Relaxed crystal structures

HgIn2Se4 (Pc), relaxed in r2SCAN+rVV10:
{"group": "Pn", "cell": {"a": 8.285, "b": 7.108, "c": 6.786, "beta": 89.93}, "sites": [["Hg", "2a", 0, 0.8369, 0], ["In", "2a", 0.4978, 0.8287, -0.003], ["In", "2a", 0.248, 0.3302, -0.0035], ["Se", "2a", 0.0214, 0.821, 0.393], ["Se", "2a", 0.4738, 0.8068, 0.38], ["Se", "2a", 0.2451, 0.3652, 0.3788], ["Se", "2a", 0.7526, 0.3367, 0.3334]]}

Cu2WSe4 (P-42m), relaxed in r2SCAN+rVV10:
{"group": "P-42m", "cell": {"a": 5.511, "c": 5.513}, "sites": [["W", "1a", 0, 0, 0], ["Cu", "2e", 0.5, 0, 0], ["Se", "4n", 0.2433, 0.2433, 0.2559]]}
